Relaxed structures from a DFT study of Si on Ga's site next to Zn on Ga's site in InGaZnO4 (P2/m); Ga and Zn ordered in rows

They can include metastable forms, forms that only their symmetry keeps from distorting, and reference structures, such as a clean host or a free molecule. Many lattices were held, and may come from another functional. Learned potentials proposed many of the starting structures, and made any amorphous part.

A supercell with the defect (22 Ga, 24 In, 96 O, 1 Si and 25 Zn atoms, charge +1, net moment 1 μB), relaxed in HSE06:
168
Lattice="-6.6269 -7.6318 8.5523 -6.6422 7.5823 -8.6074 -3.3892 -9.5682 -8.6349" pbc="T T T"
O -9.927 -1.731 -14.845
O -13.315 -5.782 -12.87
O -6.715 -5.768 -12.82
O -8.38 -2.904 -12.803
O -10.011 -0.106 -12.767
O -10.004 -5.785 -12.693
O -11.618 -2.911 -12.688
O -8.319 2.788 -12.661
In -11.678 -4.849 -11.7
In -8.356 -4.838 -11.716
In -6.691 -1.955 -11.699
In -10.005 -2.013 -11.586
In -8.305 0.907 -11.604
O -11.717 -6.775 -10.705
O -6.723 -3.876 -10.704
O -8.352 -1.029 -10.651
O -8.348 -6.728 -10.555
O -9.993 -3.917 -10.546
Zn -6.672 -3.905 -8.765
Zn -11.686 -6.751 -8.721
Zn -4.996 -6.74 -8.733
Zn -8.329 -1.021 -8.66
Ga -13.379 -9.599 -8.649
Ga -6.7 -9.579 -8.624
Ga -8.348 -6.744 -8.618
Ga -10.016 -3.899 -8.604
Ga -11.676 -1.043 -8.598
Ga -5.032 -1.015 -8.59
Ga -6.667 1.863 -8.591
O -13.443 -7.705 -8.389
O -6.722 -7.693 -8.385
O -8.377 -4.854 -8.367
O -10.05 -2.014 -8.434
O -6.707 3.745 -8.398
O -9.963 -7.643 -8.318
O -11.616 -4.821 -8.329
O -5.023 -4.826 -8.265
O -8.264 0.927 -8.312
O -6.624 -2 -8.231
O -13.363 -9.619 -6.479
O -6.735 -9.614 -6.455
O -10.062 -3.897 -6.467
O -3.299 -3.832 -6.515
O -11.694 -1.06 -6.485
O -9.955 -9.556 -6.387
O -8.368 -6.782 -6.441
O -11.62 -6.714 -6.359
O -13.268 -3.888 -6.376
O -5.039 -0.989 -6.438
O -8.28 -0.934 -6.358
O -9.906 1.905 -6.355
O -6.694 1.854 -6.444
O -8.323 4.732 -6.445
O -4.734 -6.96 -6.274
O -15.246 -6.926 -6.281
O -6.683 -3.763 -6.265
O -4.935 4.805 -6.3
Ga -14.967 -10.512 -6.189
Ga -8.341 -10.517 -6.17
Ga -9.994 -7.681 -6.158
Ga -11.656 -4.832 -6.164
Zn -11.661 -10.539 -6.091
Zn -5.023 -10.487 -6.068
Zn -13.363 -7.686 -6.11
Zn -6.63 -7.689 -6.069
Zn -8.409 -4.863 -6.067
Zn -4.869 -4.91 -6.1
Zn -9.985 -1.958 -6.071
Ga -6.655 -1.828 -6.102
Ga -8.298 0.945 -6.146
Zn -3.339 -1.947 -6.047
Zn -4.983 0.948 -6.039
Zn -6.637 3.791 -6.046
Si -3.339 -7.698 -5.834
O -13.296 -1.993 -4.255
O -8.355 -10.513 -4.226
O -10.002 -7.687 -4.214
O -11.64 -4.821 -4.222
O -6.662 -1.947 -4.193
O -8.289 0.901 -4.205
O -9.997 -13.375 -4.149
O -11.629 -10.523 -4.106
O -13.306 -7.659 -4.116
O -6.636 -7.639 -4.08
O -8.285 -4.782 -4.103
O -5.034 -4.827 -4.121
O -9.935 -1.939 -4.093
O -3.335 -1.927 -4.061
O -11.594 0.901 -4.136
O -4.97 0.935 -4.051
In -8.348 -12.418 -3.161
In -9.94 1.858 -3.162
In -11.658 -12.448 -3.135
In -6.679 -9.57 -3.096
In -11.643 -6.726 -3.109
In -8.334 -6.72 -3.102
In -13.296 -3.866 -3.113
In -9.98 -3.854 -3.088
In -3.353 -3.845 -3.059
In -11.628 -1.008 -3.137
In -3.319 1.887 -3.071
In -10.002 -9.591 -3.05
In -5.047 -6.689 -2.99
In -6.657 -3.849 -3.031
In -8.317 -0.988 -3.045
In -4.982 -0.977 -3.039
In -6.634 1.874 -3.045
O -11.701 -14.362 -2.169
O -8.308 -14.33 -2.119
O -6.709 -11.49 -2.106
O -8.347 -8.63 -2.094
O -9.997 -5.771 -2.104
O -11.653 -2.904 -2.1
O -6.667 -0.048 -2.058
O -9.994 -11.519 -1.957
O -11.684 -8.634 -1.98
O -13.277 -5.76 -1.982
O -3.361 -5.773 -2.046
O -8.317 -2.896 -1.955
O -5.015 -2.889 -2.047
O -9.986 -0.023 -1.954
O -5.016 -8.611 -1.94
O -6.704 -5.754 -1.925
O -1.68 -2.865 -1.937
O -3.305 -0.011 -1.929
Ga -8.376 -14.371 -0.24
Zn -6.695 -11.506 -0.115
Zn -8.34 -8.625 -0.103
Zn -9.987 -5.754 -0.113
Zn -3.338 -5.731 -0.058
Zn -11.634 -2.878 -0.115
Zn -4.987 -2.867 -0.065
Zn -6.639 -0.02 -0.067
O -9.926 -15.269 0.008
Ga -10.013 -11.522 0.019
Ga -6.69 -5.753 0.011
Ga -8.331 -2.888 -0.007
Ga -1.667 -2.854 0.004
O -10.06 -9.612 0.113
O -11.698 -6.762 0.149
O -8.383 -12.559 0.182
O -5.065 -6.731 0.184
O -6.714 -3.86 0.187
O -8.377 -1 0.168
O -1.68 -0.963 0.244
O -6.635 -9.564 0.283
O -8.291 -6.684 0.292
O -9.937 -3.809 0.28
O -3.267 -3.782 0.315
O -11.61 -0.934 0.34
O -4.916 -0.924 0.303
O -6.699 -5.763 2.125
O -8.348 -2.896 2.127
O -8.259 -8.576 2.23
O -9.911 -5.698 2.231
O -4.914 -2.826 2.255
Ga -6.662 -9.576 2.416
Ga -8.304 -6.692 2.418
Ga -9.95 -3.817 2.429
Ga -3.287 -3.783 2.44
Zn -8.341 -12.476 2.503
Zn -4.99 -6.69 2.496
Zn -6.637 -3.821 2.507
O -8.31 -6.699 4.355
In -8.307 -8.608 5.457
In -6.636 -5.738 5.467
O -6.66 -7.67 6.437
Zn -6.631 -7.603 8.401
